Relaxed surfaces of GaAsBeTe (Pmn21)

Miller indices refer to the conventional cell with roughly a = 4.0 Å, b = 8.0 Å, c = 5.6 Å. A slab's termination, or an adsorbate's site, needn't be the most stable one. Unless it was free, the lattice is the bulk crystal's, which may come from another functional.

A (010) slab (4 As, 4 Be, 4 Ga and 4 Te atoms), relaxed in r2SCAN+rVV10:
16
Lattice="3.9892 0 0 0 5.6414 0 0 0 28.2885" pbc="T T F"
Te 0 1.54 6.987
Be 1.995 2.681 7.651
As 1.995 4.309 9.088
Ga 0 0.057 9.226
Ga 1.995 2.862 11.059
As 0 1.467 11.222
Be 0 0.233 13.073
Te 1.995 4.462 13.202
Te 0 1.642 15.087
Be 1.995 3.054 15.216
As 1.995 4.288 17.066
Ga 0 0.041 17.23
Ga 1.995 2.878 19.062
As 0 1.488 19.2
Be 0 5.501 20.638
Te 1.995 4.361 21.301
